Relaxed structures from a DFT study of the reaction N-Hf(NEtMe)3* + NH3 → N-Hf(NH2)(NEtMe)2* + HNEtMe (co-reactant's ligand exchange; following N-H* + Hf(NEtMe)4 → N-Hf(NEtMe)3* + HNEtMe; the grafted Hf is bonded to one NH and one NH2 of the surface) on β-Si3N4(0001) with 6.0 NH2 and 6.0 NH per nm²

They can include metastable forms and reference structures, such as a clean host or a free molecule. Learned potentials proposed many of the starting structures, and made any amorphous part.

A slab (C9H71HfN73Si45), relaxed in r2SCAN+rVV10 with the first 60 atoms held:
199
Lattice="13.1581 0 0 -6.5791 11.3953 0 0 0 27.5" pbc="T T F"
H 10.907 0.976 6
H 6.859 1.361 6
H 1.971 1.461 6
H 4.328 4.775 6
H 0.28 5.159 6
H 8.55 5.26 6
H -2.251 8.573 6
H 6.859 8.958 6
H 1.971 9.058 6
H 4.546 1.866 6.36
H -0.657 2.727 6.36
H 9.269 3.005 6.359
H -2.033 5.664 6.36
H 5.922 6.525 6.36
H 2.689 6.803 6.359
H 4.546 9.463 6.36
H -0.657 10.323 6.36
H -3.89 10.602 6.359
N 8.772 0 7.197
Si 10.487 0.212 7.197
Si 7.731 1.379 7.197
Si 1.52 2.207 7.197
N -0.203 2.392 7.197
N 4.609 2.426 7.197
N 8.752 2.779 7.197
N 2.193 3.798 7.197
Si 3.908 4.011 7.197
Si 1.152 5.177 7.197
Si 8.099 6.006 7.197
N -1.97 6.225 7.197
N 6.376 6.191 7.197
N 2.173 6.577 7.197
N -4.386 7.597 7.197
Si -2.672 7.809 7.197
Si 7.731 8.975 7.197
Si 1.52 9.804 7.197
N -0.203 9.989 7.197
N 4.609 10.023 7.197
N -4.406 10.375 7.197
N 4.386 0 8.649
N 10.985 1.02 8.649
N 1.97 1.372 8.649
N 6.783 1.406 8.649
Si 5.059 1.591 8.649
Si -1.152 2.42 8.649
Si 9.251 3.586 8.649
N -2.193 3.799 8.649
N 4.406 4.818 8.649
N 0.203 5.205 8.649
N 8.549 5.171 8.649
Si -1.52 5.389 8.649
Si 5.427 6.218 8.649
Si 2.672 7.384 8.649
N 4.386 7.597 8.649
N -2.173 8.617 8.649
N 1.97 8.969 8.649
N 6.782 9.003 8.649
Si 5.059 9.188 8.649
Si -1.152 10.017 8.649
Si -3.908 11.183 8.649
Si 10.49 0.2 10.099
Si 7.739 1.387 10.1
Si 1.506 2.206 10.103
N -0.218 2.393 10.094
N 4.615 2.413 10.095
N 8.76 2.79 10.092
N 2.194 3.798 10.134
Si 3.914 3.998 10.101
Si 1.16 5.189 10.1
Si 8.085 6.006 10.102
N -1.963 6.211 10.094
N 6.358 6.192 10.097
N 2.184 6.59 10.096
N -4.387 7.597 10.132
Si -2.664 7.797 10.102
Si 7.738 8.987 10.098
Si 1.506 9.8 10.112
N -0.219 9.985 10.095
N 4.617 10.009 10.096
N -4.399 10.388 10.093
N 2.193 11.391 10.126
N 10.989 1.004 11.549
N 6.795 1.419 11.547
N 1.953 1.371 11.556
Si 5.08 1.583 11.554
Si -1.165 2.407 11.554
Si 9.242 3.598 11.555
N 10.962 3.795 11.649
N 4.408 4.802 11.56
N 0.214 5.215 11.55
N 8.529 5.173 11.555
Si -1.507 5.381 11.554
Si 5.415 6.209 11.557
Si 2.661 7.404 11.559
N -2.167 8.597 11.556
N 1.944 8.971 11.573
N 6.792 9.014 11.554
Si 5.071 9.191 11.56
Si -1.156 10.002 11.561
Si -3.905 11.196 11.553
N -2.189 11.393 11.646
N 4.383 7.6 11.668
N -0.159 2.41 12.936
N 4.572 2.449 12.939
N 8.732 2.735 12.936
N -2.016 6.246 12.935
N 6.421 6.214 12.942
N 2.186 6.496 12.938
N -0.161 10.014 12.947
N 4.566 10.064 12.947
N -4.392 10.314 12.933
Si 10.46 0.244 13.013
Si 7.715 1.361 13.016
Si 1.534 2.195 13.021
Si 3.893 4.009 13.01
Si 1.135 5.142 13.013
Si 8.119 5.997 13.022
Si -2.678 7.817 13.016
Si 7.74 8.95 12.998
Si 1.536 9.801 13.067
N 8.767 0.004 13.155
N 2.192 3.786 13.185
N 8.774 7.587 13.178
H 4.183 1.813 13.633
H 9.487 2.686 13.621
H -0.499 3.089 13.617
H -2.417 5.612 13.625
H 2.97 6.395 13.579
H 6.086 6.885 13.629
H 4.093 9.436 13.598
H -3.628 10.255 13.607
H -0.505 10.694 13.625
H 1.955 7.983 14.304
N 10.866 1.168 14.411
N 6.743 1.254 14.427
N 2.092 1.367 14.433
N 4.352 4.896 14.448
N 0.12 5.057 14.406
N 8.672 5.174 14.434
N -2.246 8.725 14.418
N 6.734 8.943 14.421
H 6.125 9.754 14.43
H 5.354 5.029 14.532
H -1.269 8.959 14.522
N 2.057 8.986 14.477
H 1.798 0.409 14.557
H 11.833 1.388 14.596
H 8.375 4.22 14.58
H -0.512 5.827 14.569
H 6.111 1.994 14.683
H 7.192 0.814 15.22
H 10.364 0.929 15.256
H 2.004 1.895 15.29
H 3.998 4.432 15.279
H 0.606 4.804 15.255
H 8.639 5.714 15.286
H -2.642 8.393 15.286
H 7.3 8.935 15.263
H 5.053 8.151 15.437
H 4.098 6.845 15.505
H 5.364 10.786 15.91
N 4.293 7.729 15.981
H 1.958 6.406 16.127
H -0.923 11.055 16.348
H -0.378 9.373 16.381
Hf 2.465 9.296 16.503
H 4.699 7.493 16.882
C -0.327 10.325 16.918
C 5.345 10.682 16.995
H 7.283 1.418 17.147
N 1.061 10.731 17.066
H 0.623 6.064 17.209
C 1.669 6.419 17.184
H 6.144 9.975 17.276
H 12.21 0.267 17.413
N 4.036 10.276 17.438
H 2.437 4.412 17.509
C 7.781 0.62 17.73
H 8.846 0.869 17.749
N 1.73 7.779 17.68
C 2.532 5.412 17.945
H 3.587 5.696 17.919
H -0.833 10.166 17.882
C 3.911 10.321 18.889
H 2.232 5.341 18.991
H 0.135 7.406 19.015
C 1.107 7.923 18.98
H 6.138 0.552 19.169
C 7.22 0.691 19.152
H 0.926 8.977 19.193
H 2.856 10.195 19.151
H 4.394 8.259 19.321
H 4.197 11.321 19.26
H 5.789 9.35 19.437
H 7.433 1.669 19.59
C 4.719 9.257 19.63
H 1.718 7.52 19.8
H 1.089 11.325 19.795
H 4.571 9.341 20.709

A slab (C9H71HfN73Si45), relaxed in r2SCAN+rVV10 with the first 60 atoms held:
199
Lattice="13.1581 0 0 -6.5791 11.3953 0 0 0 27.5" pbc="T T F"
H 10.907 0.976 6
H 6.859 1.361 6
H 1.971 1.461 6
H 4.328 4.775 6
H 0.28 5.159 6
H 8.55 5.26 6
H -2.251 8.573 6
H 6.859 8.958 6
H 1.971 9.058 6
H 4.546 1.866 6.36
H -0.657 2.727 6.36
H 9.269 3.005 6.359
H -2.033 5.664 6.36
H 5.922 6.525 6.36
H 2.689 6.803 6.359
H 4.546 9.463 6.36
H -0.657 10.323 6.36
H -3.89 10.602 6.359
N 8.772 0 7.197
Si 10.487 0.212 7.197
Si 7.731 1.379 7.197
Si 1.52 2.207 7.197
N -0.203 2.392 7.197
N 4.609 2.426 7.197
N 8.752 2.779 7.197
N 2.193 3.798 7.197
Si 3.908 4.011 7.197
Si 1.152 5.177 7.197
Si 8.099 6.006 7.197
N -1.97 6.225 7.197
N 6.376 6.191 7.197
N 2.173 6.577 7.197
N -4.386 7.597 7.197
Si -2.672 7.809 7.197
Si 7.731 8.975 7.197
Si 1.52 9.804 7.197
N -0.203 9.989 7.197
N 4.609 10.023 7.197
N -4.406 10.375 7.197
N 4.386 0 8.649
N 10.985 1.02 8.649
N 1.97 1.372 8.649
N 6.783 1.406 8.649
Si 5.059 1.591 8.649
Si -1.152 2.42 8.649
Si 9.251 3.586 8.649
N -2.193 3.799 8.649
N 4.406 4.818 8.649
N 0.203 5.205 8.649
N 8.549 5.171 8.649
Si -1.52 5.389 8.649
Si 5.427 6.218 8.649
Si 2.672 7.384 8.649
N 4.386 7.597 8.649
N -2.173 8.617 8.649
N 1.97 8.969 8.649
N 6.782 9.003 8.649
Si 5.059 9.188 8.649
Si -1.152 10.017 8.649
Si -3.908 11.183 8.649
Si 10.491 0.2 10.1
Si 7.74 1.387 10.099
Si 1.506 2.206 10.103
N -0.218 2.392 10.095
N 4.616 2.413 10.095
N 8.761 2.79 10.092
N 2.193 3.798 10.133
Si 3.913 3.998 10.1
Si 1.16 5.189 10.1
Si 8.086 6.006 10.102
N -1.964 6.21 10.094
N 6.359 6.192 10.097
N 2.184 6.59 10.095
N -4.386 7.597 10.132
Si -2.664 7.797 10.101
Si 7.738 8.987 10.099
Si 1.506 9.8 10.111
N -0.219 9.986 10.095
N 4.617 10.009 10.096
N -4.4 10.388 10.094
N 2.194 11.392 10.126
N 6.795 1.419 11.546
N 10.99 1.003 11.551
N 1.954 1.372 11.556
Si 5.081 1.583 11.553
Si -1.163 2.405 11.557
Si 9.243 3.598 11.556
N 10.963 3.794 11.649
N 4.409 4.803 11.557
N 0.214 5.216 11.553
N 8.529 5.173 11.555
Si -1.507 5.38 11.554
Si 5.415 6.21 11.556
Si 2.662 7.405 11.557
N -2.168 8.598 11.556
N 1.944 8.971 11.571
N 6.792 9.015 11.555
Si 5.071 9.19 11.56
Si -1.157 10.003 11.56
Si -3.905 11.196 11.553
N -2.19 11.394 11.645
N 4.384 7.6 11.664
N -0.156 2.409 12.939
N 4.575 2.451 12.937
N 8.733 2.733 12.936
N -2.019 6.245 12.934
N 6.42 6.216 12.942
N 2.19 6.496 12.935
N -0.162 10.016 12.945
N 4.566 10.062 12.948
N -4.393 10.314 12.934
Si 10.461 0.241 13.014
Si 7.716 1.361 13.016
Si 1.538 2.196 13.023
Si 3.894 4.011 13.007
Si 1.137 5.145 13.016
Si 8.118 5.998 13.022
Si -2.68 7.817 13.015
Si 7.737 8.952 13.002
Si 1.534 9.8 13.065
N 8.767 0.003 13.156
N 2.193 3.788 13.186
N 8.772 7.588 13.179
H 4.187 1.816 13.633
H 9.486 2.687 13.623
H -0.498 3.082 13.624
H -2.421 5.612 13.624
H 2.974 6.396 13.576
H 6.087 6.89 13.627
H 4.099 9.434 13.603
H -3.629 10.256 13.608
H -0.508 10.694 13.623
H 1.942 7.975 14.295
N 10.869 1.161 14.416
N 6.745 1.254 14.426
N 2.11 1.368 14.429
N 4.356 4.896 14.446
N 0.128 5.072 14.414
N 8.67 5.175 14.435
N -2.242 8.721 14.418
N 6.732 8.941 14.427
H 6.121 9.751 14.445
H 5.358 5.032 14.523
H -1.262 8.945 14.515
N 2.045 8.978 14.474
H 1.811 0.412 14.558
H 11.836 1.371 14.609
H 8.372 4.222 14.583
H -0.511 5.841 14.562
H 6.113 1.992 14.688
H 7.184 0.796 15.215
H 10.354 0.93 15.255
H 2.03 1.896 15.287
H 4.011 4.421 15.274
H 0.625 4.85 15.265
H 8.637 5.717 15.286
H -2.629 8.377 15.286
H 7.3 8.925 15.267
H 4.082 6.839 15.475
H 5.01 8.161 15.546
N 4.23 7.694 16.018
H 5.275 10.724 15.966
H 2.192 6.21 16.338
H -0.49 9.435 16.375
H -0.977 11.135 16.35
Hf 2.373 9.259 16.514
H 4.588 7.404 16.924
C -0.401 10.382 16.913
C 5.255 10.602 17.05
H 7.316 1.435 17.131
N 1.003 10.735 17.055
H 0.797 5.79 17.315
C 1.751 6.333 17.33
H 6.051 9.887 17.319
H 12.124 0.177 17.486
N 3.943 10.199 17.488
C 7.772 0.618 17.72
N 1.583 7.735 17.653
H 8.846 0.819 17.751
H -0.903 10.239 17.881
H 2.403 5.814 18.056
H -1.098 7.684 18.197
C 0.924 7.922 18.938
C 3.819 10.223 18.938
H -0.484 6.245 19.022
C -0.485 7.335 19.031
H 6.111 0.639 19.14
C 7.199 0.715 19.136
H 0.863 8.995 19.131
H 2.76 10.127 19.199
H 4.225 8.14 19.345
H 4.137 11.206 19.326
H 5.662 9.173 19.457
H 7.463 1.678 19.58
H 1.539 7.489 19.747
C 4.591 9.12 19.661
H 1.015 11.323 19.782
H -0.959 7.653 19.962
H 4.458 9.198 20.743

A slab (C9H71HfN73Si45), relaxed in r2SCAN+rVV10 with the first 60 atoms held:
199
Lattice="13.1581 0 0 -6.5791 11.3953 0 0 0 27.5" pbc="T T F"
H 10.907 0.976 6
H 6.859 1.361 6
H 1.971 1.461 6
H 4.328 4.775 6
H 0.28 5.159 6
H 8.55 5.26 6
H -2.251 8.573 6
H 6.859 8.958 6
H 1.971 9.058 6
H 4.546 1.866 6.36
H -0.657 2.727 6.36
H 9.269 3.005 6.359
H -2.033 5.664 6.36
H 5.922 6.525 6.36
H 2.689 6.803 6.359
H 4.546 9.463 6.36
H -0.657 10.323 6.36
H -3.89 10.602 6.359
N 8.772 0 7.197
Si 10.487 0.212 7.197
Si 7.731 1.379 7.197
Si 1.52 2.207 7.197
N -0.203 2.392 7.197
N 4.609 2.426 7.197
N 8.752 2.779 7.197
N 2.193 3.798 7.197
Si 3.908 4.011 7.197
Si 1.152 5.177 7.197
Si 8.099 6.006 7.197
N -1.97 6.225 7.197
N 6.376 6.191 7.197
N 2.173 6.577 7.197
N -4.386 7.597 7.197
Si -2.672 7.809 7.197
Si 7.731 8.975 7.197
Si 1.52 9.804 7.197
N -0.203 9.989 7.197
N 4.609 10.023 7.197
N -4.406 10.375 7.197
N 4.386 0 8.649
N 10.985 1.02 8.649
N 1.97 1.372 8.649
N 6.783 1.406 8.649
Si 5.059 1.591 8.649
Si -1.152 2.42 8.649
Si 9.251 3.586 8.649
N -2.193 3.799 8.649
N 4.406 4.818 8.649
N 0.203 5.205 8.649
N 8.549 5.171 8.649
Si -1.52 5.389 8.649
Si 5.427 6.218 8.649
Si 2.672 7.384 8.649
N 4.386 7.597 8.649
N -2.173 8.617 8.649
N 1.97 8.969 8.649
N 6.782 9.003 8.649
Si 5.059 9.188 8.649
Si -1.152 10.017 8.649
Si -3.908 11.183 8.649
Si 10.49 0.2 10.099
Si 7.74 1.386 10.098
Si 1.506 2.206 10.102
N -0.218 2.392 10.094
N 4.614 2.413 10.094
N 8.761 2.789 10.091
N 2.194 3.798 10.132
Si 3.914 3.998 10.1
Si 1.161 5.19 10.099
Si 8.086 6.006 10.102
N -1.963 6.21 10.095
N 6.359 6.193 10.096
N 2.184 6.592 10.097
N -4.386 7.597 10.131
Si -2.664 7.797 10.102
Si 7.738 8.986 10.098
Si 1.506 9.8 10.114
N -0.219 9.985 10.096
N 4.617 10.009 10.096
N -4.399 10.387 10.094
N 2.193 11.391 10.125
N 10.989 1.004 11.549
N 6.793 1.418 11.543
N 0.216 5.217 11.55
N 1.953 1.371 11.556
Si 5.079 1.583 11.553
Si -1.163 2.405 11.555
Si 9.243 3.597 11.555
N 10.964 3.794 11.649
N 4.409 4.805 11.557
N 8.531 5.172 11.553
Si -1.505 5.38 11.554
Si 5.416 6.21 11.557
Si 2.661 7.406 11.561
N -2.167 8.596 11.557
N 1.943 8.972 11.579
N 6.792 9.012 11.554
Si 5.071 9.191 11.561
Si -1.159 10.003 11.56
Si -3.908 11.195 11.555
N -2.192 11.393 11.647
N 4.384 7.601 11.667
N -0.156 2.41 12.937
N 4.573 2.452 12.937
N 8.731 2.734 12.935
N -2.01 6.243 12.938
N 6.422 6.212 12.942
N 2.186 6.504 12.942
N -0.167 10.015 12.947
N 4.564 10.064 12.949
N -4.397 10.311 12.936
Si 10.457 0.245 13.013
Si 7.712 1.362 13.013
Si 1.537 2.198 13.019
Si 3.895 4.013 13.008
Si 1.14 5.147 13.01
Si 8.12 5.994 13.021
Si -2.674 7.814 13.017
Si 7.74 8.942 12.998
Si 1.528 9.803 13.072
N 8.763 0.004 13.154
N 2.194 3.789 13.18
N 8.779 7.583 13.176
H 4.183 1.817 13.632
H 9.484 2.683 13.621
H -0.498 3.086 13.619
H -2.42 5.61 13.624
H 2.971 6.4 13.582
H 6.093 6.891 13.626
H 4.093 9.435 13.601
H -3.632 10.254 13.609
H -0.513 10.697 13.622
H 1.943 7.998 14.347
N 6.735 1.25 14.416
N 10.862 1.175 14.408
N 2.102 1.371 14.429
N 4.345 4.904 14.446
N 0.135 5.059 14.407
N 8.675 5.172 14.434
N -2.241 8.718 14.423
N 6.724 8.906 14.412
H 6.096 9.702 14.414
H 5.345 5.057 14.528
H -1.263 8.947 14.534
N 2.028 9.006 14.505
H 1.803 0.415 14.556
H 11.832 1.381 14.592
H 8.376 4.219 14.582
H -0.511 5.816 14.575
H 6.104 1.988 14.679
H 7.172 0.783 15.204
H 10.363 0.929 15.254
H 2.019 1.899 15.286
H 4.003 4.427 15.274
H 0.631 4.81 15.251
H 8.642 5.714 15.285
H -2.647 8.388 15.288
H 7.279 8.909 15.261
H 3.944 6.872 15.6
H 4.951 8.133 15.599
H 5.277 10.64 15.803
N 4.154 7.736 16.105
H 1.739 6.46 16.412
H -0.476 9.569 16.434
H -1 11.254 16.42
Hf 2.372 9.401 16.534
H -0.703 6.748 16.875
C 5.295 10.638 16.892
H 7.324 1.619 17.009
H 4.507 7.461 17.018
C -0.381 10.522 16.963
N 1.02 10.916 17.026
H 12.249 0.232 17.203
H -0.167 5.096 17.224
H 6.047 9.898 17.216
C 1.385 6.608 17.441
N 3.974 10.386 17.412
C -0.068 6.14 17.525
C 7.783 0.83 17.631
H 8.856 1.04 17.646
N 1.586 7.997 17.81
H -0.829 10.376 17.955
H 2.001 5.949 18.083
H -0.451 6.217 18.543
C 3.911 10.628 18.845
H 6.121 0.932 19.043
C 7.211 0.988 19.041
H 10.914 0.226 19.074
H 2.861 10.677 19.146
C 1.162 8.266 19.169
H 0.076 8.186 19.307
H 7.491 1.961 19.45
H 4.167 8.59 19.518
H 1.443 9.277 19.463
H 5.68 9.512 19.464
H 7.585 0.217 19.718
C 4.615 9.572 19.695
H 1.632 7.568 19.88
H 4.521 9.802 20.759

A slab (C9H71HfN73Si45), relaxed in r2SCAN+rVV10 with the first 60 atoms held:
199
Lattice="13.1581 0 0 -6.5791 11.3953 0 0 0 27.5" pbc="T T F"
H 10.907 0.976 6
H 6.859 1.361 6
H 1.971 1.461 6
H 4.328 4.775 6
H 0.28 5.159 6
H 8.55 5.26 6
H -2.251 8.573 6
H 6.859 8.958 6
H 1.971 9.058 6
H 4.546 1.866 6.36
H -0.657 2.727 6.36
H 9.268 3.005 6.359
H -2.033 5.664 6.36
H 5.922 6.525 6.36
H 2.69 6.803 6.359
H 4.546 9.463 6.36
H -0.657 10.323 6.36
H -3.89 10.602 6.359
N 8.772 0 7.197
Si 10.487 0.212 7.197
Si 7.731 1.378 7.197
Si 1.52 2.207 7.197
N -0.203 2.392 7.197
N 4.609 2.426 7.197
N 8.752 2.779 7.197
N 2.193 3.798 7.197
Si 3.908 4.011 7.197
Si 1.152 5.177 7.197
Si 8.099 6.006 7.197
N -1.97 6.225 7.197
N 6.376 6.19 7.197
N 2.173 6.577 7.197
N -4.386 7.597 7.197
Si -2.672 7.809 7.197
Si 7.731 8.975 7.197
Si 1.52 9.804 7.197
N -0.203 9.989 7.197
N 4.609 10.023 7.197
N -4.406 10.375 7.197
N 4.386 0 8.649
N 10.985 1.02 8.649
N 1.97 1.372 8.649
N 6.782 1.406 8.649
Si 5.059 1.591 8.649
Si -1.152 2.42 8.649
Si 9.251 3.586 8.649
N -2.193 3.798 8.649
N 4.406 4.818 8.649
N 0.203 5.205 8.649
N 8.549 5.171 8.649
Si -1.52 5.39 8.649
Si 5.427 6.218 8.649
Si 2.672 7.384 8.649
N 4.386 7.597 8.649
N -2.173 8.617 8.649
N 1.97 8.969 8.649
N 6.782 9.003 8.649
Si 5.059 9.188 8.649
Si -1.152 10.017 8.649
Si -3.908 11.183 8.649
Si 10.49 0.2 10.099
Si 7.739 1.387 10.099
Si 1.506 2.206 10.103
N -0.218 2.392 10.095
N 4.614 2.413 10.095
N 8.761 2.79 10.092
N 2.193 3.798 10.134
Si 3.913 3.998 10.101
Si 1.16 5.19 10.1
Si 8.086 6.006 10.102
N -1.963 6.21 10.095
N 6.359 6.192 10.097
N 2.184 6.591 10.097
N -4.387 7.597 10.13
Si -2.664 7.797 10.102
Si 7.738 8.987 10.098
Si 1.506 9.8 10.114
N -0.219 9.985 10.096
N 4.617 10.009 10.096
N -4.4 10.388 10.094
N 2.193 11.391 10.126
N 10.989 1.004 11.549
N 6.793 1.418 11.544
N 1.953 1.371 11.557
Si 5.079 1.583 11.554
Si -1.164 2.406 11.555
Si 9.242 3.597 11.555
N 10.963 3.795 11.649
N 4.409 4.804 11.558
N 0.216 5.217 11.551
N 8.531 5.173 11.554
Si -1.505 5.38 11.554
Si 5.416 6.21 11.557
Si 2.662 7.406 11.56
N -2.167 8.596 11.557
N 1.944 8.972 11.577
N 6.792 9.014 11.554
Si 5.071 9.191 11.561
Si -1.158 10.002 11.561
Si -3.908 11.195 11.555
N -2.192 11.393 11.648
N 4.385 7.601 11.666
N -0.158 2.411 12.937
N 4.572 2.452 12.938
N 8.73 2.734 12.935
N -2.011 6.244 12.937
N 6.422 6.213 12.942
N 2.189 6.502 12.939
N -0.166 10.013 12.948
N 4.562 10.064 12.949
N -4.397 10.311 12.937
Si 10.457 0.245 13.013
Si 7.712 1.361 13.014
Si 1.536 2.198 13.021
Si 3.894 4.013 13.008
Si 1.14 5.148 13.012
Si 8.12 5.995 13.022
Si -2.674 7.815 13.018
Si 7.739 8.943 12.999
Si 1.53 9.801 13.071
N 8.763 0.004 13.156
N 2.193 3.789 13.182
N 8.778 7.584 13.178
H 4.183 1.817 13.633
H 9.482 2.687 13.623
H -0.5 3.086 13.621
H -2.417 5.61 13.624
H 2.972 6.401 13.582
H 6.093 6.892 13.626
H 4.086 9.435 13.597
H -3.631 10.254 13.609
H -0.513 10.691 13.625
H 1.942 7.991 14.337
N 10.863 1.173 14.409
N 6.735 1.251 14.418
N 2.098 1.37 14.431
N 4.349 4.903 14.446
N 0.136 5.07 14.41
N 8.675 5.173 14.434
N -2.241 8.716 14.425
N 6.721 8.912 14.411
H 6.091 9.707 14.408
H 5.349 5.055 14.523
H -1.262 8.938 14.542
N 2.033 8.998 14.499
H 1.8 0.413 14.555
H 11.833 1.379 14.596
H 8.372 4.222 14.587
H -0.51 5.83 14.568
H 6.105 1.991 14.678
H 7.174 0.79 15.207
H 10.361 0.929 15.254
H 2.009 1.897 15.289
H 4.011 4.424 15.275
H 0.629 4.831 15.257
H 8.649 5.718 15.284
H -2.655 8.39 15.287
H 7.272 8.917 15.262
H 3.978 6.852 15.592
H 4.951 8.14 15.562
H 5.291 10.659 15.815
N 4.176 7.725 16.087
H -0.468 9.553 16.438
H -0.977 11.244 16.423
H 1.875 6.39 16.459
Hf 2.384 9.375 16.529
C 5.304 10.634 16.903
H 7.356 1.59 17.027
H -0.577 6.46 16.989
H 4.559 7.467 16.993
C -0.367 10.505 16.967
N 1.037 10.886 17.037
H 12.242 0.227 17.236
H 6.066 9.9 17.215
H 0.141 4.877 17.339
N 3.987 10.351 17.416
C 1.531 6.543 17.489
C 7.812 0.797 17.646
C 0.137 5.932 17.626
H 8.887 0.998 17.658
N 1.595 7.961 17.795
H -0.821 10.362 17.958
H 2.224 5.977 18.141
H -0.221 5.98 18.654
C 3.921 10.551 18.857
H 10.905 0.149 19.113
H 6.158 0.894 19.069
C 7.247 0.958 19.059
C 1.124 8.251 19.136
H 2.872 10.569 19.16
H 0.054 8.046 19.269
H 1.273 9.306 19.367
H 5.709 9.441 19.436
H 7.523 1.937 19.458
H 4.207 8.501 19.481
H 7.633 0.197 19.74
C 4.645 9.484 19.676
H 1.665 7.66 19.894
H 4.556 9.689 20.746

A slab (C9H68HfN72Si45), relaxed in r2SCAN+rVV10 with the first 60 atoms held:
195
Lattice="13.1581 0 0 -6.5791 11.3953 0 0 0 27.5" pbc="T T F"
H 10.907 0.976 6
H 6.859 1.361 6
H 1.971 1.461 6
H 4.328 4.775 6
H 0.28 5.159 6
H 8.55 5.26 6
H -2.251 8.573 6
H 6.859 8.958 6
H 1.971 9.058 6
H 4.546 1.866 6.36
H -0.657 2.727 6.36
H 9.268 3.005 6.359
H -2.033 5.664 6.36
H 5.922 6.525 6.36
H 2.69 6.803 6.359
H 4.546 9.463 6.36
H -0.657 10.323 6.36
H -3.89 10.602 6.359
N 8.772 0 7.197
Si 10.487 0.212 7.197
Si 7.731 1.378 7.197
Si 1.52 2.207 7.197
N -0.203 2.392 7.197
N 4.609 2.426 7.197
N 8.752 2.779 7.197
N 2.193 3.798 7.197
Si 3.908 4.011 7.197
Si 1.152 5.177 7.197
Si 8.099 6.006 7.197
N -1.97 6.225 7.197
N 6.376 6.19 7.197
N 2.173 6.577 7.197
N -4.386 7.597 7.197
Si -2.672 7.809 7.197
Si 7.731 8.975 7.197
Si 1.52 9.804 7.197
N -0.203 9.989 7.197
N 4.609 10.023 7.197
N -4.406 10.375 7.197
N 4.386 0 8.649
N 10.985 1.02 8.649
N 1.97 1.372 8.649
N 6.782 1.406 8.649
Si 5.059 1.591 8.649
Si -1.152 2.42 8.649
Si 9.251 3.586 8.649
N -2.193 3.798 8.649
N 4.406 4.818 8.649
N 0.203 5.205 8.649
N 8.549 5.171 8.649
Si -1.52 5.39 8.649
Si 5.427 6.218 8.649
Si 2.672 7.384 8.649
N 4.386 7.597 8.649
N -2.173 8.617 8.649
N 1.97 8.969 8.649
N 6.782 9.003 8.649
Si 5.059 9.188 8.649
Si -1.152 10.017 8.649
Si -3.908 11.183 8.649
N 8.773 -0.001 10.137
Si 10.493 0.2 10.103
Si 7.739 1.391 10.1
Si 1.505 2.209 10.101
N -0.22 2.393 10.094
N 4.615 2.413 10.091
N 8.761 2.792 10.096
N 2.191 3.8 10.131
Si 3.912 3.998 10.1
Si 1.158 5.192 10.104
Si 8.085 6.006 10.102
N -1.964 6.21 10.095
N 6.36 6.19 10.095
N 2.18 6.595 10.1
N -4.387 7.597 10.131
Si -2.665 7.797 10.101
Si 7.738 8.987 10.101
Si 1.508 9.802 10.11
N -0.216 9.984 10.093
N 4.616 10.009 10.095
N -4.4 10.389 10.093
N 6.795 1.422 11.548
Si 5.074 1.581 11.548
N 10.989 1.003 11.558
N 1.951 1.376 11.554
Si -1.166 2.411 11.554
Si 9.24 3.601 11.561
N 4.41 4.8 11.553
N 0.213 5.226 11.558
N 8.529 5.175 11.558
Si -1.508 5.388 11.559
Si 5.416 6.204 11.556
Si 2.664 7.405 11.565
N -2.168 8.598 11.555
N 1.956 8.979 11.573
N 6.793 9.016 11.554
Si 5.073 9.18 11.554
Si -1.159 10.001 11.554
Si -3.911 11.199 11.553
N -2.192 11.39 11.642
N 10.96 3.799 11.654
N 4.385 7.593 11.655
N -0.154 2.432 12.93
N 4.541 2.443 12.92
N 8.739 2.727 12.948
N 6.421 6.217 12.94
N -2.021 6.254 12.941
N -0.154 10.017 12.933
N 4.555 10.046 12.931
N -4.406 10.326 12.936
Si 10.483 0.229 13.023
Si 7.706 1.36 13.021
Si 1.537 2.212 13.014
Si 3.893 4.017 13.008
Si 1.14 5.165 13.022
Si 8.116 6.011 13.019
N 2.177 6.529 12.957
Si -2.684 7.828 13.019
Si 7.722 8.966 13.015
Si 1.541 9.809 13.054
N 8.776 0.015 13.217
N 2.189 3.803 13.179
N -4.389 7.601 13.182
H 4.117 1.81 13.598
H 9.502 2.68 13.623
H -0.49 3.115 13.609
H -2.436 5.621 13.624
H 2.956 6.435 13.611
H 6.083 6.897 13.62
H 4.19 9.419 13.643
H -3.648 10.275 13.617
H -0.497 10.71 13.599
N 10.99 1.117 14.415
N 6.646 1.245 14.369
N 2.093 1.382 14.425
N 4.343 4.904 14.414
N 0.132 5.076 14.422
N 8.679 5.18 14.428
N -2.246 8.741 14.418
N 6.727 8.896 14.426
H 11.98 1.325 14.457
H 5.955 1.966 14.502
H 5.321 5.113 14.55
H 1.898 8.05 14.494
H -1.269 8.969 14.536
N 2.01 9.064 14.53
H 1.787 0.428 14.557
H 8.36 4.231 14.56
H -0.531 5.824 14.565
H 6.078 9.649 14.606
H 7.023 0.903 15.241
H 10.665 0.765 15.305
H 2.023 1.916 15.28
H 3.9 4.606 15.271
H 0.628 4.857 15.274
H 8.614 5.717 15.282
H -2.662 8.427 15.283
H 7.231 8.641 15.264
H 4.481 7.514 15.443
H 8.881 1.822 15.715
H 0.129 7.77 15.98
Hf 2.269 9.848 16.423
C 4.438 7.3 16.512
H 5.052 6.416 16.697
C 8.691 1.742 16.785
H 6.639 2.483 16.778
H 7.881 3.739 16.792
H 3.405 7.051 16.775
H 6.005 8.657 17.047
N 8.39 0.354 17.118
C 0.22 7.622 17.061
N 4.188 9.693 17.136
C 7.616 2.754 17.182
H 0.476 6.559 17.21
H 9.629 2.043 17.286
H -1.893 7.232 17.296
C 4.953 8.471 17.32
H 5.875 10.961 17.297
H -1.438 8.933 17.53
N 1.308 8.453 17.558
H 10.903 0.331 17.687
C -1.133 7.899 17.711
C 4.891 10.798 17.764
H 7.524 2.845 18.264
H 4.974 8.208 18.392
C 8.077 0.246 18.544
H 7.095 0.666 18.792
H -1.106 7.737 18.789
H 5.074 10.606 18.833
C 1.695 8.11 18.912
H 1.477 10.6 18.869
H 1.874 7.028 19.01
H 8.83 0.768 19.155
H 2.622 8.62 19.184
H 0.937 8.381 19.66
